Relaxed surfaces of BaCaNi (P21/m)

Miller indices refer to the conventional cell with roughly a = 6.0 Å, b = 4.3 Å, c = 8.4 Å, beta = 99.8°. A slab's termination, or an adsorbate's site, needn't be the most stable one. Unless it was free, the lattice is the bulk crystal's, which may come from another functional.

A (010) slab (4 Ba, 4 Ca and 4 Ni atoms), relaxed in RPBE:
12
Lattice="6.0738 0 0 -1.4976 8.1978 0 0 0 22.0349" pbc="T T F"
Ba 4.095 5.71 7.541
Ca 3.846 1.019 7.758
Ni 0.673 0.193 8.118
Ba 0.775 2.653 9.863
Ca 0.751 6.993 10.041
Ni 3.909 7.905 9.977
Ca 3.825 1.205 11.993
Ni 0.668 0.293 12.058
Ba 3.801 5.544 12.172
Ni 3.904 8.005 13.917
Ca 0.731 7.179 14.277
Ba 0.481 2.487 14.494

A (010) slab with CO added as an adsorbate (4 Ba, 1 C, 4 Ca, 4 Ni and 1 O atoms), relaxed in RPBE with the first 6 atoms held:
14
Lattice="6.0738 0 0 -1.4976 8.1978 0 0 0 22.0349" pbc="T T F"
Ba 4.095 5.71 6.291
Ca 3.846 1.019 6.508
Ni 0.673 0.193 6.868
Ba 0.775 2.653 8.613
Ni 3.909 7.905 8.727
Ca 0.751 6.993 8.791
Ca 3.838 1.271 10.692
Ni 0.571 0.22 10.811
Ba 3.82 5.573 10.939
Ni 5.2 0.051 12.729
Ca 0.731 7.202 13.042
Ba 0.667 2.472 13.408
C 4.008 0.979 13.658
O 2.849 0.994 14.196
